Relaxed structures: Fm-3m KI(100) on Pnna GeAsSe(001)

2 cells of KI(100) on 1 of GeAsSe(001), with [011] along [100]; the film is strained by +2.7% and +2.7% in the plane and −0.4% along its normal. The learned potential PET-MAD placed the film on the substrate, for up to three pairs of terminations. DFT then relaxed up to 6 Å on each side of the interface, with the rest of the substrate held and the rest of the film rigid, and the same atoms of each slab alone.

The strained slab of Fm-3m KI(100) alone (12 I and 12 K atoms), relaxed in r2SCAN+rVV10:
24
Lattice="5.0911 0 0 0 10.1889 0 0 0 30.72" pbc="T T F"
I 2.494 3.795 6.618
I 2.506 8.883 6.63
K 5.039 1.241 6.688
K 5.054 6.337 6.692
I 5.04 1.243 10.134
K 2.505 3.78 10.111
I 5.043 6.334 10.14
K 2.501 8.886 10.116
K 5.04 1.234 13.614
I 2.495 3.781 13.614
K 5.04 6.329 13.614
I 2.495 8.876 13.614
I 5.04 1.234 17.107
K 2.495 3.781 17.107
I 5.04 6.329 17.107
K 2.495 8.876 17.107
K 5.053 1.244 20.608
I 2.49 3.782 20.592
K 5.053 6.338 20.608
I 2.49 8.876 20.592
I 5.042 1.235 24.102
K 2.498 3.784 24.06
I 5.042 6.33 24.102
K 2.498 8.878 24.06
